Relaxed structures: P63/mmc Re(0001) on Pm-3m HfIr3(111)

4 cells of Re(0001) on 1 of HfIr3(111), with [1-210] along [10-1]; the film is strained by +0.9% and +0.9% in the plane and −0.5% along its normal. The learned potential PET-MAD placed the film on the substrate, for up to three pairs of terminations. DFT then relaxed up to 6 Å on each side of the interface, with the rest of the substrate held and the rest of the film rigid, and the same atoms of each slab alone.

The interface (Hf6Ir18Re24), relaxed in r2SCAN+rVV10:
48
Lattice="5.5522 0 0 -2.7761 4.8083 0 0 0 38.4" pbc="T T F"
Ir 0.001 1.603 6.937
Ir -1.388 4.003 6.936
Ir 1.383 3.999 6.936
Hf 2.778 1.599 6.962
Hf -0.006 3.208 9.139
Ir 1.391 0.806 9.153
Ir 4.162 0.802 9.153
Ir 2.775 3.201 9.152
Hf 0 0 11.423
Ir 2.776 0 11.423
Ir -1.388 2.404 11.423
Ir 1.388 2.404 11.423
Ir 0.004 1.604 13.694
Hf 2.78 1.6 13.678
Ir -1.385 4.005 13.7
Ir 1.389 4.003 13.694
Ir 1.402 0.805 15.959
Ir 4.16 0.804 15.959
Hf 0.006 3.202 15.974
Ir 2.78 3.191 15.959
Hf -2.769 4.804 18.099
Ir 2.783 0.019 18.312
Ir 1.417 2.388 18.313
Ir 4.15 2.389 18.312
Re 0.005 3.202 20.398
Re 1.393 0.798 20.563
Re 4.165 0.801 20.565
Re 2.781 3.203 20.563
Re -1.386 2.402 22.674
Re 1.398 2.398 22.662
Re -2.775 4.807 22.707
Re 0.003 4.808 22.674
Re 1.403 0.795 24.941
Re 4.184 0.79 24.941
Re 2.789 3.196 24.941
Re 0.011 3.199 24.973
Re -1.375 2.396 27.102
Re 1.401 2.396 27.102
Re -2.763 4.801 27.102
Re 0.013 4.801 27.102
Re 1.401 0.794 29.356
Re 4.177 0.794 29.356
Re 0.012 3.198 29.356
Re 2.789 3.198 29.356
Re -1.376 2.397 31.451
Re 1.4 2.397 31.451
Re -2.764 4.801 31.451
Re 0.012 4.801 31.451

The strained slab of P63/mmc Re(0001) alone (Re24), relaxed in r2SCAN+rVV10:
24
Lattice="5.5522 0 0 -2.7761 4.8083 0 0 0 24" pbc="T T F"
Re 1.379 0.806 6.589
Re 4.155 0.806 6.589
Re -0.009 3.21 6.589
Re 2.767 3.21 6.589
Re 2.765 0.006 8.656
Re 5.541 0.006 8.656
Re 1.377 2.41 8.656
Re 4.153 2.41 8.656
Re 1.394 0.797 10.962
Re 4.17 0.797 10.962
Re 0.006 3.201 10.962
Re 2.783 3.201 10.962
Re -1.385 2.401 13.096
Re 1.391 2.401 13.096
Re -2.773 4.806 13.096
Re 0.003 4.806 13.096
Re 1.391 0.799 15.35
Re 4.167 0.799 15.35
Re 0.003 3.203 15.35
Re 2.779 3.203 15.35
Re -1.386 2.402 17.445
Re 1.39 2.402 17.445
Re -2.774 4.806 17.445
Re 0.002 4.806 17.445
